Relaxed structures: P6/mmm NdGa2(10-11) on Fddd Ag2SeO4(011)

4 cells of NdGa2(10-11) on 2 of Ag2SeO4(011), with [2-1-1-3] along [100]; the film is strained by +4.6% and −1.2% in the plane and −1.0% along its normal. The learned potential PET-MAD placed the film on the substrate, for up to three pairs of terminations. DFT then relaxed up to 6 Å on each side of the interface, with the rest of the substrate held and the rest of the film rigid, and the same atoms of each slab alone.

The interface (48 Ag, 40 Ga, 20 Nd, 96 O and 24 Se atoms), relaxed in r2SCAN+rVV10:
228
Lattice="5.9573 0 0 0 16.5829 0 0 0 50.4" pbc="T T F"
O 0.469 3.708 6.763
O 0.989 7.856 6.762
O 0.469 11.999 6.763
O 0.989 16.147 6.762
Ag 2.938 0.35 7.273
Ag 4.484 4.503 7.279
Ag 2.938 8.642 7.273
Ag 4.484 12.794 7.279
O 4.939 1.056 7.835
O 2.476 5.207 7.824
O 4.939 9.347 7.835
O 2.476 13.498 7.824
Se 1.495 3.872 8.036
Se 5.93 8.019 8.043
Se 1.495 12.163 8.036
Se 5.93 16.31 8.043
O 2.473 2.545 8.191
O 4.957 6.689 8.21
O 2.473 10.836 8.191
O 4.957 14.98 8.21
O 0.647 4.029 9.463
O 0.832 8.184 9.463
O 0.647 12.32 9.463
O 0.832 16.476 9.463
Ag 4.545 2.665 9.56
Ag 2.879 6.81 9.56
Ag 4.545 10.956 9.56
Ag 2.879 15.102 9.56
Ag 1.508 1.816 10.623
Ag 5.94 5.958 10.624
Ag 1.508 10.108 10.623
Ag 5.94 14.249 10.624
O 3.529 0.468 10.771
O 3.917 4.615 10.77
O 3.529 8.76 10.771
O 3.917 12.907 10.77
O 5.404 1.95 11.96
O 2.043 6.096 11.96
O 5.404 10.242 11.96
O 2.043 14.388 11.96
Se 4.468 0.583 12.135
Se 2.979 4.729 12.135
Se 4.468 8.875 12.135
Se 2.979 13.02 12.135
O 2.043 3.361 12.31
O 5.404 7.507 12.31
O 2.043 11.653 12.31
O 5.404 15.798 12.31
O 3.532 0.706 13.508
O 3.914 4.852 13.508
O 3.532 8.997 13.508
O 3.914 13.143 13.508
Ag 0 3.542 13.61
Ag 1.489 7.688 13.61
Ag 0 11.834 13.61
Ag 1.489 15.98 13.61
Ag 2.979 2.66 14.708
Ag 4.468 6.806 14.708
Ag 2.979 10.951 14.708
Ag 4.468 15.097 14.708
O 0.936 1.351 14.81
O 0.554 5.497 14.81
O 0.936 9.642 14.81
O 0.554 13.788 14.81
O 5.022 2.841 16.009
O 2.425 6.987 16.009
O 5.022 11.133 16.009
O 2.425 15.278 16.009
Se 0 1.474 16.184
Se 1.489 5.619 16.184
Se 0 9.765 16.184
Se 1.489 13.911 16.184
O 5.022 0.106 16.359
O 2.425 4.252 16.359
O 5.022 8.398 16.359
O 2.425 12.543 16.359
O 0.936 1.597 17.557
O 0.554 5.742 17.557
O 0.936 9.888 17.557
O 0.554 14.034 17.557
Ag 2.979 0.287 17.659
Ag 4.468 4.433 17.659
Ag 2.979 8.579 17.659
Ag 4.468 12.725 17.659
Ag 1.489 3.551 18.757
Ag 0 7.697 18.757
Ag 1.489 11.842 18.757
Ag 0 15.988 18.757
O 3.532 2.241 18.859
O 3.914 6.387 18.859
O 3.532 10.533 18.859
O 3.914 14.679 18.859
O 5.404 3.732 20.057
O 2.043 7.878 20.057
O 5.404 12.023 20.057
O 2.043 16.169 20.057
Se 4.468 2.364 20.233
Se 2.979 6.51 20.233
Se 4.468 10.656 20.233
Se 2.979 14.802 20.233
O 5.404 0.997 20.407
O 2.043 5.143 20.407
O 5.404 9.288 20.407
O 2.043 13.434 20.407
O 3.532 2.487 21.606
O 3.914 6.633 21.606
O 3.532 10.779 21.606
O 3.914 14.924 21.606
Ag 1.489 1.178 21.708
Ag 0 5.324 21.708
Ag 1.489 9.47 21.708
Ag 0 13.615 21.708
Ag 4.468 0.296 22.806
Ag 2.979 4.441 22.806
Ag 4.468 8.587 22.806
Ag 2.979 12.733 22.806
O 0.936 3.132 22.908
O 0.554 7.278 22.908
O 0.936 11.424 22.908
O 0.554 15.569 22.908
O 2.425 0.477 24.106
O 5.022 4.623 24.106
O 2.425 8.768 24.106
O 5.022 12.914 24.106
Se 0 3.255 24.281
Se 1.489 7.401 24.281
Se 0 11.546 24.281
Se 1.489 15.692 24.281
O 5.022 1.888 24.456
O 2.425 6.033 24.456
O 5.022 10.179 24.456
O 2.425 14.325 24.456
O 1.008 3.342 25.61
O 0.536 7.535 25.646
O 0.514 15.784 25.619
Ag 2.996 10.482 25.739
O 0.93 11.662 25.665
Ag 2.982 2.051 25.779
Ag 4.491 6.118 25.813
Ag 4.427 14.449 25.793
Ag 1.451 5.227 26.702
Ag 5.563 9.493 26.83
Ag 1.178 13.636 26.812
O 3.701 16.397 26.818
Ag 5.767 1.078 26.881
O 4.463 3.654 26.988
O 3.355 12.445 27.319
O 3.836 7.755 27.417
O 1.856 1.326 27.953
O 1.839 9.559 27.951
O 1.37 6.836 28.332
Se 2.48 8.09 28.302
O 1.782 15.223 28.316
Se 2.883 16.542 28.297
O 5.647 11.484 28.393
Se 4.6 3.879 28.596
Se 4.292 12.395 28.662
O 0.125 4.556 28.96
O 3.325 4.862 29.017
O 4.674 13.933 29.222
O 4.523 2.432 29.409
Ag 1.532 2.384 29.938
O 2.878 8.028 29.989
O 3.529 11.759 30.039
Ag 0.873 14.912 30.334
Nd 1.694 5.711 30.546
Ag 0.212 10.696 30.509
Ag 4.887 6.881 30.622
O 3.556 16.425 31.28
Nd 2.957 9.921 31.517
Nd 3.89 14.198 31.52
Nd 4.827 1.662 31.685
Ga 1.848 0.549 31.757
Ga 5.94 8.639 32.147
Ga 1.188 12.809 32.068
Ga 4.396 4.723 32.167
Ga 2.045 3.079 32.433
Ga 0.681 15.302 32.909
Ga 3.933 7.064 33.096
Ga 5.521 11.15 33.052
Ga 0.061 3.785 34.046
Ga 1.621 7.965 34.013
Ga 3.055 12.146 34.023
Ga 4.732 16.18 34.444
Nd 1.541 0.949 34.852
Nd 2.892 4.926 34.864
Ga 5.923 6.234 35.013
Nd 4.43 9.238 34.968
Ga 1.488 10.384 35.038
Nd 5.895 13.346 34.983
Ga 2.993 14.51 35.098
Ga 4.585 2.001 35.187
Ga 3.031 2.652 37.059
Ga 4.52 6.797 37.059
Ga 0.052 10.943 37.059
Ga 1.542 15.089 37.059
Nd 0.062 3.83 37.513
Nd 1.551 7.975 37.513
Nd 3.041 12.121 37.513
Nd 4.53 16.267 37.513
Ga 1.564 0.863 37.968
Ga 3.053 5.009 37.968
Ga 4.542 9.155 37.968
Ga 0.074 13.3 37.968
Ga 0.061 1.433 39.887
Ga 1.55 5.579 39.887
Ga 3.04 9.724 39.887
Ga 4.529 13.87 39.887
Nd 3.078 2.626 40.252
Nd 4.568 6.772 40.252
Nd 0.1 10.918 40.252
Nd 1.589 15.063 40.252
Ga 0.169 3.754 40.975
Ga 1.658 7.9 40.975
Ga 3.147 12.045 40.975
Ga 4.637 16.191 40.975
Ga 2.832 0.355 42.611
Ga 4.322 4.501 42.611
Ga 5.811 8.646 42.611
Ga 1.343 12.792 42.611
Nd 5.909 1.454 43.19
Nd 1.441 5.6 43.19
Nd 2.93 9.745 43.19
Nd 4.42 13.891 43.19
Ga 2.648 2.789 43.44
Ga 4.137 6.935 43.44
Ga 5.626 11.081 43.44
Ga 1.158 15.226 43.44

The strained slab of P6/mmm NdGa2(10-11) alone (40 Ga and 20 Nd atoms), relaxed in r2SCAN+rVV10:
60
Lattice="5.9573 0 0 0 16.5829 0 0 0 25.6" pbc="T T F"
Ga 1.881 0.718 6.982
Ga 3.371 4.864 6.982
Ga 4.86 9.009 6.983
Ga 0.392 13.155 6.982
Nd 4.609 2.034 7.286
Nd 0.141 6.179 7.286
Nd 1.63 10.326 7.286
Nd 3.119 14.471 7.286
Ga 1.664 3.162 7.71
Ga 3.153 7.308 7.71
Ga 4.643 11.453 7.71
Ga 0.175 15.599 7.711
Ga 0.071 3.825 9.525
Ga 1.56 7.971 9.525
Ga 3.049 12.116 9.525
Ga 4.539 16.262 9.525
Nd 1.575 0.846 10.088
Nd 3.064 4.991 10.088
Nd 4.554 9.137 10.088
Nd 0.086 13.283 10.088
Ga 4.641 1.996 10.519
Ga 0.172 6.142 10.519
Ga 1.661 10.287 10.519
Ga 3.151 14.433 10.519
Ga 3.124 2.601 12.34
Ga 4.614 6.747 12.34
Ga 0.146 10.893 12.34
Ga 1.635 15.038 12.34
Nd 0.156 3.779 12.794
Nd 1.645 7.925 12.794
Nd 3.134 12.07 12.794
Nd 4.624 16.216 12.794
Ga 1.657 0.813 13.249
Ga 3.146 4.958 13.249
Ga 4.636 9.104 13.249
Ga 0.168 13.25 13.249
Ga 0.155 1.382 15.168
Ga 1.644 5.528 15.168
Ga 3.133 9.674 15.168
Ga 4.623 13.819 15.168
Nd 3.172 2.575 15.533
Nd 4.661 6.721 15.533
Nd 0.193 10.867 15.533
Nd 1.683 15.013 15.533
Ga 0.262 3.703 16.256
Ga 1.752 7.849 16.256
Ga 3.241 11.995 16.256
Ga 4.73 16.14 16.256
Ga 2.926 0.304 17.892
Ga 4.415 4.45 17.892
Ga 5.905 8.596 17.892
Ga 1.437 12.741 17.892
Nd 0.045 1.403 18.471
Nd 1.534 5.549 18.471
Nd 3.024 9.695 18.471
Nd 4.513 13.84 18.471
Ga 2.741 2.739 18.721
Ga 4.231 6.884 18.721
Ga 5.72 11.03 18.721
Ga 1.252 15.176 18.721
